Relaxed structures: P-3m1 Ni2In3(01-11) on Fm-3m TiN(100)

3 cells of Ni2In3(01-11) on 10 of TiN(100), with [10-1-1] along [01-2]; the film is strained by +3.2% and +1.9% in the plane and −1.6% along its normal. The learned potential PET-MAD placed the film on the substrate, for up to three pairs of terminations. DFT then relaxed up to 6 Å on each side of the interface, with the rest of the substrate held and the rest of the film rigid, and the same atoms of each slab alone.

The interface (36 In, 60 N, 24 Ni and 60 Ti atoms), relaxed in r2SCAN+rVV10:
180
Lattice="2.9929 8.9787 0 -8.9787 2.9929 0 0 0 38.4" pbc="T T F"
N -8.977 2.992 7.52
N -5.984 2.992 7.52
N -2.991 2.992 7.52
N 0.001 2.992 7.52
N -5.984 5.985 7.52
N -2.991 5.985 7.52
N 0.001 5.985 7.52
N -5.984 8.978 7.52
N -2.991 8.978 7.52
N 0.001 8.978 7.52
Ti -1.496 1.494 7.703
Ti -7.482 4.487 7.703
Ti -4.489 4.487 7.703
Ti -1.496 4.487 7.703
Ti 1.497 4.487 7.703
Ti -4.489 7.48 7.703
Ti -1.496 7.48 7.703
Ti 1.497 7.48 7.703
Ti -4.489 10.473 7.703
Ti -1.496 10.473 7.703
N -1.497 1.495 9.684
Ti -5.988 2.991 9.704
Ti -2.995 2.991 9.704
Ti -0.002 2.991 9.704
N -7.482 4.488 9.684
N -4.49 4.488 9.684
N -1.497 4.488 9.684
N 1.496 4.488 9.684
Ti -5.988 5.984 9.704
Ti -2.995 5.984 9.704
Ti -0.002 5.984 9.704
N -4.49 7.48 9.684
N -1.497 7.481 9.684
N 1.496 7.481 9.684
Ti -5.988 8.977 9.704
Ti -2.995 8.977 9.704
Ti -0.002 8.977 9.704
Ti 2.991 8.977 9.704
N -4.49 10.473 9.684
N -1.497 10.473 9.684
Ti -1.499 1.496 11.784
N -5.986 2.992 11.813
N -2.993 2.992 11.813
N 0 2.992 11.813
Ti -7.485 4.489 11.784
Ti -4.492 4.489 11.784
Ti -1.499 4.489 11.784
Ti 1.494 4.489 11.784
N -5.986 5.984 11.813
N -2.993 5.984 11.813
N 0 5.984 11.813
Ti -4.492 7.482 11.784
Ti -1.499 7.482 11.784
Ti 1.494 7.482 11.784
N -5.986 8.977 11.813
N -2.993 8.977 11.813
N 0 8.977 11.813
N 2.992 8.977 11.813
Ti -4.492 10.475 11.784
Ti -1.499 10.475 11.784
N -1.5 1.499 13.889
Ti -5.99 2.992 13.928
Ti -2.999 2.991 13.934
Ti -0.001 2.989 13.938
N -7.488 4.484 13.902
N -4.489 4.49 13.88
N -1.497 4.489 13.907
N 1.495 4.484 13.893
Ti -5.987 5.986 13.94
Ti -2.993 5.987 13.933
Ti 0.006 5.989 13.938
N -4.487 7.483 13.88
N -1.497 7.482 13.888
N 1.496 7.48 13.884
Ti -5.982 8.971 13.931
Ti -2.989 8.975 13.925
Ti -0.004 8.985 13.935
Ti 2.981 8.972 13.933
N -4.491 10.472 13.876
N -1.5 10.474 13.884
Ti -4.499 1.51 16
Ti -1.498 1.513 16.007
N -5.993 2.995 16.003
N -0.003 2.99 16.047
Ti -7.513 4.481 16.013
Ti -4.475 4.495 15.991
Ti -1.497 4.48 16.027
Ti 1.487 4.478 16.017
N -5.991 5.978 16.04
N -2.987 5.987 16.035
N 0.002 5.982 16.037
Ti -4.473 7.484 15.99
Ti -1.488 7.481 16.006
Ti 1.508 7.473 15.996
N -5.987 8.963 16.038
N 0.001 8.983 16.029
N 2.984 8.973 16.044
Ti -4.5 10.458 15.984
N -2.998 2.996 16.059
N -2.985 8.979 16.053
Ti -6.025 2.995 17.996
Ti -5.93 5.97 18.037
Ti 0.046 6.003 18.047
Ti 0.02 9.03 18.026
N -4.481 1.501 18.131
N -1.522 1.493 18.147
Ti -0.05 2.94 18.085
Ti -3.057 3.029 18.113
N -4.503 4.5 18.109
Ti -2.993 5.999 18.058
N -4.487 7.471 18.108
N -1.479 7.498 18.109
N 1.497 7.46 18.125
Ti 2.957 8.907 18.086
Ti -5.936 8.956 18.06
Ti -2.991 8.998 18.138
N -4.493 10.463 18.068
N -7.499 4.459 18.174
N -1.496 4.509 18.177
N -7.462 7.47 18.162
Ni -7.631 4.266 20.093
Ni -1.377 4.712 20.105
In -7.669 6.911 20.487
In -0.904 7.496 20.502
In -5.561 2.528 20.698
In -1.312 2.174 20.866
Ni -3.135 8.906 20.886
In -5.317 10.405 20.902
In -3.457 6.27 21.038
Ni -3.403 3.657 21.647
Ni -5.493 7.875 21.684
Ni 1.495 8.711 21.699
In -5.939 5.064 22.021
In 1.078 6.144 22.132
In -0.903 9.859 22.152
In -8.463 3.758 23.041
In -1.489 4.696 23.024
In -3.59 8.678 23.372
Ni -1.948 1.969 23.505
Ni -4.052 5.969 23.596
Ni -5.939 10.027 23.579
In -4.213 3.341 24.101
In -6.278 7.366 24.127
In 0.82 8.385 24.194
Ni -6.475 4.746 24.663
Ni 0.452 5.731 24.683
Ni -1.482 9.683 24.741
In -0.022 2.973 25.021
In -1.991 6.895 25.045
In -4.016 11.035 25.058
In -2.561 1.708 26.206
In -4.556 5.698 26.206
In -6.551 9.689 26.206
Ni -5.072 2.945 26.552
Ni -7.067 6.935 26.552
Ni -0.084 7.933 26.552
In -7.291 4.33 27.146
In -0.308 5.328 27.146
In -2.303 9.318 27.146
Ni -0.576 2.7 27.674
Ni -2.571 6.691 27.674
Ni -4.566 10.681 27.674
In -3.043 3.961 28.01
In -5.038 7.951 28.01
In 1.945 8.949 28.01
In -5.674 2.642 29.224
In -7.669 6.633 29.224
In -0.685 7.63 29.224
Ni -8.157 3.897 29.577
Ni -1.174 4.894 29.577
Ni -3.169 8.885 29.577
In -1.28 2.348 30.331
In -3.275 6.338 30.331
In -5.27 10.329 30.331
Ni -3.6 3.683 30.486
Ni -5.595 7.674 30.486
Ni 1.388 8.671 30.486
In -5.908 5.02 30.912
In 1.075 6.017 30.912
In -0.92 10.008 30.912

The strained slab of P-3m1 Ni2In3(01-11) alone (36 In and 24 Ni atoms), relaxed in r2SCAN+rVV10:
60
Lattice="2.9929 8.9787 0 -8.9787 2.9929 0 0 0 24" pbc="T T F"
In -5.692 2.621 6.759
In -7.686 6.613 6.76
In -0.704 7.61 6.759
Ni -8.018 3.953 7.128
Ni -1.035 4.95 7.128
Ni -3.03 8.941 7.127
In -1.344 2.302 7.278
In -3.34 6.292 7.278
In -5.336 10.282 7.278
Ni -3.446 3.745 8.05
Ni -5.442 7.735 8.05
Ni 1.542 8.733 8.05
In -5.905 5.007 8.385
In 1.077 6.007 8.385
In -0.917 9.997 8.384
In -8.543 3.69 9.597
In -1.56 4.688 9.597
In -3.555 8.679 9.596
Ni -2.043 1.952 9.946
Ni -4.038 5.943 9.947
Ni -6.034 9.933 9.947
In -4.288 3.323 10.471
In -6.284 7.314 10.471
In 0.7 8.312 10.471
Ni -6.505 4.709 11.082
Ni 0.478 5.707 11.082
Ni -1.517 9.697 11.082
In -0.042 2.953 11.431
In -2.038 6.944 11.431
In -4.033 10.934 11.431
In -2.582 1.684 12.581
In -4.577 5.674 12.581
In -6.572 9.665 12.581
Ni -5.093 2.921 12.927
Ni -7.088 6.911 12.927
Ni -0.105 7.909 12.927
In -7.312 4.306 13.521
In -0.329 5.304 13.521
In -2.324 9.294 13.521
Ni -0.596 2.676 14.048
Ni -2.592 6.667 14.048
Ni -4.587 10.657 14.048
In -3.064 3.937 14.385
In -5.059 7.927 14.385
In 1.924 8.925 14.385
In -5.695 2.618 15.599
In -7.69 6.609 15.599
In -0.706 7.607 15.599
Ni -8.178 3.873 15.952
Ni -1.195 4.871 15.952
Ni -3.19 8.861 15.952
In -1.301 2.324 16.706
In -3.296 6.314 16.706
In -5.291 10.305 16.706
Ni -3.621 3.659 16.861
Ni -5.616 7.65 16.861
Ni 1.367 8.647 16.861
In -5.929 4.996 17.287
In 1.054 5.993 17.287
In -0.941 9.984 17.287
